Relaxed structures: P21/c CaTiSiO5(100) on P63mc CdSe(10-10)

1 cell of CaTiSiO5(100) on 2 of CdSe(10-10), with [001] along [0001]; the film is strained by +0.5% and −0.5% in the plane and +0.3% along its normal. The learned potential PET-MAD placed the film on the substrate, for up to three pairs of terminations. DFT then relaxed up to 6 Å on each side of the interface, with the rest of the substrate held and the rest of the film rigid, and the same atoms of each slab alone.

The interface (16 Ca, 24 Cd, 80 O, 24 Se, 16 Si and 16 Ti atoms), relaxed in r2SCAN+rVV10:
176
Lattice="0 7.0487 0 -8.6569 0 0 0 0 60.48" pbc="T T F"
Se -6.494 4.154 7.658
Se -2.165 4.154 7.658
Cd -6.49 6.536 8.495
Cd -2.161 6.536 8.495
Cd -4.328 3.524 9.006
Cd 0 3.524 9.006
Se -8.656 0.805 9.126
Se -4.327 0.805 9.126
Se -4.329 4.354 11.56
Se -0.001 4.354 11.56
Cd -8.656 7.003 11.645
Cd -4.328 7.003 11.645
Se -6.493 0.87 12.838
Se -2.164 0.87 12.838
Cd -6.493 3.523 12.838
Cd -2.164 3.523 12.838
Se -6.493 4.394 15.337
Se -2.164 4.394 15.337
Cd -6.493 7.047 15.337
Cd -2.164 7.047 15.337
Se -4.329 0.87 16.586
Se 0 0.87 16.586
Cd -4.329 3.523 16.586
Cd 0 3.523 16.586
Se -4.329 4.394 19.085
Se 0 4.394 19.085
Cd -4.329 7.047 19.085
Cd 0 7.047 19.085
Se -6.493 0.87 20.335
Se -2.164 0.87 20.335
Cd -6.493 3.523 20.335
Cd -2.164 3.523 20.335
Se -6.493 4.394 22.834
Se -2.164 4.394 22.834
Cd -6.493 7.047 22.834
Cd -2.164 7.047 22.834
Se -4.311 0.903 24.004
Cd -8.651 3.481 24.05
Se -0.012 0.834 24.121
Cd -4.337 3.552 24.075
Cd -4.188 0.031 26.47
Se -4.434 4.398 26.602
Se -0.031 4.376 26.561
Cd -0.022 0.019 26.691
Cd -2.244 3.208 27.182
Cd -6.578 3.185 27.644
Se -6.37 0.609 27.696
Se -2.194 0.801 27.998
O -6.978 3.895 29.727
O -8.253 0.731 30.048
O -5.157 1.973 30.419
O -1.367 5.54 30.372
O -2.712 3.224 30.478
O -3.843 6.716 30.542
Ca -6.218 6.779 30.607
Ca -0.326 2.951 30.68
Ti -3.407 1.48 30.926
Si -6.01 3.304 30.872
Si -0.539 6.856 30.94
Ti -3.086 5.038 30.967
O -4.995 4.47 31.414
O -1.625 0.877 31.584
O -7.027 2.764 32.032
O -8.167 6.163 32.026
O -3.837 1.728 32.751
O -2.719 5.215 32.768
O -0.805 3.391 33.223
O -5.747 6.928 33.202
Ti -7.585 6.377 33.829
O -8.207 1.109 33.868
Si -4.869 1.079 33.868
Ca -1.795 1.13 33.907
Ti -7.616 2.86 33.852
O -6.995 4.634 33.933
Ca -4.776 4.611 33.867
Si -1.673 4.594 33.895
O -5.757 2.301 34.477
O -0.799 5.827 34.487
O -3.843 0.448 34.968
O -2.718 3.963 34.974
O -8.166 3.075 35.759
O -7.035 6.612 35.759
O -1.448 1.232 36.246
O -5.125 4.747 36.259
Ti -3.28 0.662 36.866
Ca -6.139 2.407 36.862
O -3.884 2.429 36.866
Si -0.523 2.433 36.868
Ti -3.285 4.187 36.869
Si -6.04 5.955 36.876
O -2.679 5.958 36.866
Ca -0.427 5.978 36.876
O -5.113 0.107 37.496
O -1.439 3.64 37.483
O -8.186 1.776 37.986
O -7.052 5.314 37.986
O -2.705 0.879 38.759
O -3.837 4.392 38.76
O -5.778 2.552 39.25
O -0.794 6.067 39.264
O -7.001 0.23 39.879
Si -1.711 0.226 39.878
Ca -4.75 0.266 39.884
Ti -7.614 1.997 39.876
O -8.207 3.749 39.88
Ca -1.805 3.744 39.87
Si -4.851 3.753 39.87
Ti -7.603 5.525 39.879
O -0.786 1.426 40.5
O -5.765 4.96 40.487
O -3.856 3.093 40.986
O -2.723 6.631 40.987
O -7.035 2.197 41.771
O -8.166 5.71 41.771
O -5.125 0.333 42.271
O -1.448 3.867 42.258
Si -6.04 1.541 42.888
O -2.679 1.544 42.878
Ca -0.427 1.563 42.888
Ti -3.28 3.296 42.878
Ca -6.139 5.041 42.874
O -3.884 5.063 42.878
Si -0.523 5.067 42.88
Ti -3.285 6.822 42.882
O -5.113 2.741 43.508
O -1.439 6.275 43.495
O -7.052 0.9 43.998
O -8.186 4.411 43.998
O -2.705 3.513 44.771
O -3.837 7.027 44.772
O -0.794 1.653 45.276
O -5.778 5.186 45.263
Ti -7.603 1.111 45.891
O -7.001 2.865 45.891
Ca -4.75 2.9 45.896
Si -1.711 2.861 45.891
Ti -7.614 4.631 45.889
O -8.207 6.384 45.892
Si -4.851 6.387 45.882
Ca -1.805 6.378 45.882
O -5.765 0.546 46.499
O -0.786 4.061 46.512
O -2.723 2.217 47
O -3.856 5.727 46.998
O -8.166 1.296 47.783
O -7.035 4.832 47.783
O -5.122 2.984 48.27
O -1.439 6.51 48.257
O -3.879 0.653 48.846
O -2.677 4.178 48.848
Ca -6.107 0.67 48.868
Si -0.561 0.684 48.861
Ti -3.265 2.434 48.926
Si -5.994 4.213 48.867
Ca -0.449 4.21 48.877
Ti -3.294 5.957 48.922
O -1.418 1.889 49.541
O -5.136 5.415 49.551
O -8.186 0.02 49.979
O -7.035 3.557 49.981
O -3.875 2.579 50.718
O -2.679 6.105 50.712
O -5.952 0.845 51.276
O -0.609 4.368 51.286
Ti -7.796 0.214 51.772
Ti -7.419 3.74 51.776
Si -4.861 1.936 51.878
Si -1.7 5.464 51.88
Ca -1.934 2.234 52.111
Ca -4.624 5.767 52.111
O -8.167 2.07 52.273
O -7.048 5.597 52.278
O -5.698 3.272 52.394
O -0.863 6.801 52.392
O -3.885 1.112 52.83
O -2.68 4.647 52.834

The strained slab of P21/c CaTiSiO5(100) alone (16 Ca, 80 O, 16 Si and 16 Ti atoms), relaxed in r2SCAN+rVV10:
128
Lattice="0 7.0487 0 -8.6569 0 0 0 0 36" pbc="T T F"
O -8.207 0.631 6.541
O -7.016 4.161 6.542
O -5.19 2.023 6.98
O -1.38 5.546 6.98
O -2.723 3.225 7.115
O -3.847 6.747 7.113
Ca -0.303 3.045 7.269
Ca -6.268 6.565 7.27
Si -6.033 3.353 7.501
Si -0.536 6.876 7.499
Ti -3.48 1.534 7.592
Ti -3.09 5.059 7.596
O -1.62 0.928 8.095
O -4.948 4.45 8.102
O -7.01 2.704 8.663
O -8.222 6.226 8.666
O -3.864 1.731 9.39
O -2.703 5.263 9.393
O -0.815 3.397 9.829
O -5.759 6.92 9.822
O -8.225 1.111 10.519
Si -4.896 1.07 10.508
Ca -1.795 1.093 10.497
Ti -7.624 2.852 10.459
O -7.005 4.636 10.521
Ca -4.778 4.626 10.503
Si -1.676 4.597 10.514
Ti -7.605 6.376 10.46
O -5.771 2.295 11.116
O -0.799 5.82 11.126
O -3.851 0.439 11.585
O -2.729 3.969 11.586
O -8.172 3.081 12.378
O -7.04 6.618 12.377
O -1.454 1.238 12.865
O -5.13 4.754 12.878
Ti -3.285 0.668 13.485
Ca -6.145 2.413 13.481
O -3.89 2.435 13.485
Si -0.529 2.439 13.486
Ti -3.29 4.193 13.488
Si -6.046 5.961 13.495
O -2.684 5.964 13.484
Ca -0.433 5.984 13.495
O -5.118 0.113 14.115
O -1.445 3.646 14.102
O -8.191 1.783 14.605
O -7.058 5.321 14.605
O -2.71 0.885 15.378
O -3.842 4.398 15.379
O -5.783 2.558 15.869
O -0.799 6.073 15.882
O -7.006 0.236 16.498
Si -1.716 0.232 16.497
Ca -4.755 0.272 16.503
Ti -7.62 2.003 16.495
Ca -1.811 3.75 16.489
O -8.213 3.755 16.498
Si -4.857 3.759 16.488
Ti -7.609 5.531 16.497
O -0.791 1.432 17.119
O -5.771 4.966 17.106
O -3.862 3.099 17.605
O -2.728 6.637 17.606
O -7.04 2.204 18.39
O -8.172 5.716 18.39
O -5.13 0.339 18.89
O -1.454 3.873 18.877
Si -6.046 1.547 19.507
O -2.684 1.55 19.497
Ca -0.433 1.569 19.507
Ti -3.285 3.303 19.497
Ca -6.145 5.047 19.493
O -3.89 5.069 19.497
Si -0.529 5.074 19.498
Ti -3.29 6.828 19.5
O -5.118 2.747 20.127
O -1.445 6.281 20.114
O -7.058 0.906 20.617
O -8.191 4.417 20.617
O -2.71 3.52 21.39
O -3.842 7.033 21.391
O -0.799 1.659 21.894
O -5.783 5.192 21.881
Ti -7.609 1.117 22.509
O -7.006 2.871 22.51
Ca -4.755 2.906 22.515
Si -1.716 2.867 22.509
Ti -7.62 4.638 22.507
O -8.213 6.39 22.511
Si -4.857 6.393 22.5
Ca -1.811 6.384 22.501
O -5.771 0.552 23.118
O -0.791 4.067 23.131
O -2.728 2.223 23.618
O -3.862 5.733 23.617
O -8.172 1.302 24.402
O -7.04 4.838 24.401
O -5.128 2.99 24.888
O -1.444 6.516 24.876
Ca -6.113 0.676 25.487
O -3.885 0.659 25.465
Si -0.567 0.691 25.48
Ti -3.271 2.44 25.545
Si -6 4.219 25.486
O -2.683 4.184 25.467
Ca -0.455 4.216 25.496
Ti -3.299 5.963 25.541
O -1.424 1.895 26.16
O -5.141 5.421 26.17
O -8.192 0.026 26.597
O -7.041 3.563 26.6
O -3.88 2.585 27.337
O -2.684 6.111 27.33
O -5.957 0.851 27.895
O -0.615 4.375 27.905
Ti -7.802 0.22 28.391
Ti -7.425 3.746 28.395
Si -4.867 1.942 28.497
Si -1.706 5.47 28.498
Ca -1.939 2.24 28.729
Ca -4.63 5.773 28.73
O -8.173 2.076 28.892
O -7.053 5.603 28.897
O -5.703 3.278 29.012
O -0.869 6.808 29.011
O -3.891 1.119 29.449
O -2.685 4.653 29.452

The interface (16 Ca, 24 Cd, 80 O, 24 Se, 16 Si and 16 Ti atoms), relaxed in r2SCAN+rVV10:
176
Lattice="0 7.0487 0 -8.6569 0 0 0 0 60.48" pbc="T T F"
Se -6.494 4.154 7.66
Se -2.165 4.154 7.66
Cd -6.49 6.536 8.497
Cd -2.161 6.536 8.497
Cd -4.328 3.524 9.009
Cd 0 3.524 9.009
Se -8.656 0.805 9.128
Se -4.327 0.805 9.128
Se -4.329 4.354 11.563
Se -0.001 4.354 11.563
Cd -8.656 7.003 11.648
Cd -4.328 7.003 11.648
Se -6.493 0.87 12.84
Se -2.164 0.87 12.84
Cd -6.493 3.523 12.84
Cd -2.164 3.523 12.84
Se -6.493 4.394 15.339
Se -2.164 4.394 15.339
Cd -6.493 7.047 15.339
Cd -2.164 7.047 15.339
Se -4.329 0.87 16.589
Se 0 0.87 16.589
Cd -4.329 3.523 16.589
Cd 0 3.523 16.589
Se -4.329 4.394 19.088
Se 0 4.394 19.088
Cd -4.329 7.047 19.088
Cd 0 7.047 19.088
Se -6.493 0.87 20.337
Se -2.164 0.87 20.337
Cd -6.493 3.523 20.337
Cd -2.164 3.523 20.337
Se -6.493 4.394 22.836
Se -2.164 4.394 22.836
Cd -6.493 7.047 22.836
Cd -2.164 7.047 22.836
Se -4.31 0.9 24.007
Se -0.012 0.829 24.125
Cd -8.651 3.477 24.051
Cd -4.336 3.549 24.076
Cd -4.184 0.017 26.469
Se -4.428 4.385 26.606
Se -0.028 4.361 26.564
Cd -0.019 0.004 26.694
Cd -2.239 3.191 27.187
Cd -6.573 3.166 27.64
Se -6.366 0.591 27.694
Se -2.192 0.783 28
O -6.971 3.859 29.727
O -8.247 0.688 30.043
O -5.15 1.933 30.416
O -1.362 5.499 30.367
O -2.706 3.184 30.478
O -3.838 6.674 30.539
Ca -6.211 6.738 30.603
Ca -0.32 2.909 30.678
Ti -3.401 1.438 30.923
Si -6.003 3.264 30.87
Si -0.532 6.814 30.936
Ti -3.08 4.997 30.967
O -4.987 4.429 31.413
O -1.618 0.835 31.58
O -7.021 2.72 32.028
O -8.161 6.119 32.021
O -3.83 1.684 32.75
O -2.712 5.174 32.767
O -0.801 3.347 33.223
O -5.739 6.885 33.2
Ti -7.611 2.815 33.848
Ti -7.577 6.331 33.823
Si -4.862 1.036 33.867
O -8.2 1.065 33.861
Ca -1.789 1.081 33.904
O -6.988 4.59 33.926
Ca -4.769 4.565 33.865
Si -1.667 4.552 33.894
O -5.75 2.259 34.475
O -0.791 5.785 34.486
O -3.838 0.407 34.97
O -2.712 3.924 34.975
O -8.16 3.033 35.752
O -7.028 6.568 35.751
O -1.444 1.192 36.242
O -5.117 4.708 36.255
Ti -3.28 0.638 36.868
Ca -6.128 2.384 36.862
O -3.873 2.39 36.872
Si -0.517 2.393 36.862
Ti -3.269 4.165 36.87
Si -6.034 5.915 36.87
O -2.667 5.92 36.871
Ca -0.416 5.955 36.876
O -5.109 0.067 37.492
O -1.431 3.601 37.479
O -8.179 1.733 37.978
O -7.046 5.272 37.979
O -2.7 0.838 38.763
O -3.833 4.351 38.763
O -5.771 2.507 39.25
O -0.791 6.023 39.263
O -7.002 0.185 39.87
Ca -4.75 0.204 39.88
Si -1.706 0.182 39.88
Ti -7.603 1.937 39.87
O -8.207 3.704 39.87
Si -4.846 3.708 39.872
Ca -1.805 3.682 39.866
Ti -7.608 5.463 39.873
O -0.779 1.382 40.5
O -5.762 4.916 40.487
O -3.852 3.052 40.99
O -2.718 6.59 40.99
O -7.028 2.154 41.763
O -8.16 5.667 41.764
O -5.117 0.293 42.268
O -1.444 3.827 42.254
Si -6.034 1.501 42.882
O -2.667 1.505 42.883
Ca -0.416 1.541 42.888
Ti -3.28 3.272 42.88
Ca -6.128 5.019 42.874
O -3.873 5.025 42.884
Si -0.517 5.028 42.874
Ti -3.269 6.8 42.883
O -5.109 2.701 43.504
O -1.431 6.235 43.491
O -7.046 0.858 43.992
O -8.179 4.368 43.99
O -2.7 3.473 44.775
O -3.833 6.985 44.775
O -0.791 1.608 45.275
O -5.771 5.142 45.262
Ti -7.608 1.048 45.886
O -7.002 2.819 45.882
Ca -4.75 2.839 45.892
Si -1.706 2.816 45.892
Ti -7.603 4.572 45.882
O -8.207 6.338 45.882
Si -4.846 6.343 45.884
Ca -1.805 6.316 45.878
O -5.762 0.501 46.499
O -0.779 4.016 46.512
O -2.718 2.176 47.002
O -3.852 5.686 47.002
O -8.16 1.253 47.776
O -7.028 4.789 47.775
O -5.116 2.944 48.266
O -1.434 6.471 48.253
O -3.875 0.613 48.848
O -2.67 4.139 48.849
Ca -6.102 0.639 48.867
Si -0.555 0.646 48.856
Ti -3.254 2.405 48.925
Si -5.989 4.174 48.862
Ca -0.442 4.181 48.875
Ti -3.293 5.928 48.923
O -1.411 1.85 49.538
O -5.133 5.375 49.548
O -7.03 3.517 49.976
O -8.181 7.028 49.973
O -3.868 2.54 50.716
O -2.674 6.064 50.711
O -5.946 0.807 51.273
O -0.604 4.33 51.283
Ti -7.789 0.173 51.767
Ti -7.416 3.699 51.771
Si -4.855 1.899 51.876
Si -1.695 5.425 51.879
Ca -1.928 2.193 52.109
Ca -4.619 5.725 52.11
O -8.162 2.034 52.27
O -7.042 5.561 52.275
O -5.694 3.236 52.389
O -0.857 6.764 52.388
O -3.881 1.074 52.829
O -2.675 4.609 52.834

The strained slab of P21/c CaTiSiO5(100) alone (16 Ca, 80 O, 16 Si and 16 Ti atoms), relaxed in r2SCAN+rVV10:
128
Lattice="0 7.0487 0 -8.6569 0 0 0 0 36" pbc="T T F"
O -8.198 0.581 6.539
O -7.006 4.11 6.541
O -5.18 1.972 6.981
O -1.371 5.495 6.979
O -2.714 3.174 7.116
O -3.837 6.697 7.114
Ca -0.294 2.995 7.268
Ca -6.257 6.516 7.268
Si -6.024 3.302 7.5
Si -0.527 6.825 7.498
Ti -3.471 1.485 7.593
Ti -3.08 5.01 7.596
O -1.611 0.877 8.094
O -4.939 4.4 8.101
O -7.001 2.653 8.661
O -8.211 6.175 8.663
O -3.854 1.681 9.391
O -2.693 5.213 9.393
O -0.807 3.347 9.83
O -5.748 6.87 9.822
Si -4.887 1.02 10.509
Ca -1.786 1.037 10.496
O -8.216 1.06 10.515
Ti -7.616 2.799 10.457
Si -1.667 4.548 10.515
O -6.995 4.585 10.518
Ca -4.769 4.572 10.502
Ti -7.594 6.323 10.457
O -5.761 2.246 11.117
O -0.789 5.771 11.126
O -3.842 0.391 11.589
O -2.72 3.924 11.589
O -8.163 3.032 12.372
O -7.03 6.568 12.371
O -1.446 1.192 12.863
O -5.119 4.707 12.876
Ti -3.283 0.637 13.489
Ca -6.131 2.384 13.483
O -3.876 2.389 13.492
Si -0.52 2.393 13.482
Ti -3.272 4.165 13.491
Si -6.036 5.915 13.491
O -2.67 5.919 13.492
Ca -0.419 5.954 13.497
O -5.111 0.066 14.113
O -1.434 3.6 14.1
O -8.182 1.733 14.599
O -7.048 5.271 14.6
O -2.703 0.838 15.383
O -3.835 4.35 15.383
O -5.774 2.507 15.871
O -0.794 6.022 15.884
O -7.004 0.184 16.49
Ca -4.753 0.203 16.501
Si -1.709 0.181 16.501
Ti -7.605 1.937 16.491
O -8.21 3.703 16.491
Si -4.849 3.708 16.492
Ca -1.808 3.681 16.486
Ti -7.61 5.462 16.494
O -0.782 1.381 17.121
O -5.765 4.915 17.108
O -3.854 3.051 17.611
O -2.721 6.589 17.611
O -7.03 2.154 18.384
O -8.163 5.667 18.384
O -5.119 0.293 18.888
O -1.446 3.826 18.875
Si -6.036 1.501 19.503
O -2.67 1.505 19.504
Ca -0.419 1.54 19.509
Ti -3.283 3.272 19.501
Ca -6.131 5.018 19.495
O -3.876 5.024 19.504
Si -0.52 5.027 19.494
Ti -3.272 6.799 19.503
O -5.111 2.701 20.125
O -1.434 6.234 20.112
O -7.048 0.857 20.612
O -8.182 4.367 20.611
O -2.703 3.472 21.395
O -3.835 6.984 21.395
O -0.794 1.608 21.896
O -5.774 5.141 21.883
Ti -7.61 1.048 22.506
O -7.004 2.819 22.502
Ca -4.753 2.838 22.513
Si -1.709 2.816 22.513
Ti -7.605 4.571 22.503
O -8.21 6.338 22.503
Si -4.849 6.342 22.504
Ca -1.808 6.316 22.498
O -5.765 0.501 23.12
O -0.782 4.016 23.133
O -2.721 2.175 23.623
O -3.854 5.686 23.623
O -8.163 1.253 24.397
O -7.03 4.788 24.396
O -5.119 2.943 24.887
O -1.436 6.471 24.874
Ca -6.105 0.639 25.488
O -3.878 0.613 25.468
Si -0.558 0.645 25.477
Ti -3.257 2.404 25.546
O -2.672 4.138 25.469
Si -5.992 4.173 25.483
Ca -0.445 4.181 25.496
Ti -3.296 5.927 25.543
O -1.413 1.849 26.159
O -5.135 5.375 26.169
O -7.032 3.516 26.597
O -8.183 7.027 26.594
O -3.871 2.539 27.337
O -2.677 6.064 27.332
O -5.949 0.807 27.894
O -0.607 4.33 27.903
Ti -7.792 0.172 28.388
Ti -7.419 3.698 28.392
Si -4.858 1.898 28.496
Si -1.698 5.425 28.5
Ca -1.93 2.193 28.73
Ca -4.622 5.725 28.73
O -8.165 2.033 28.89
O -7.045 5.56 28.895
O -5.696 3.235 29.01
O -0.86 6.763 29.008
O -3.884 1.073 29.449
O -2.677 4.608 29.454
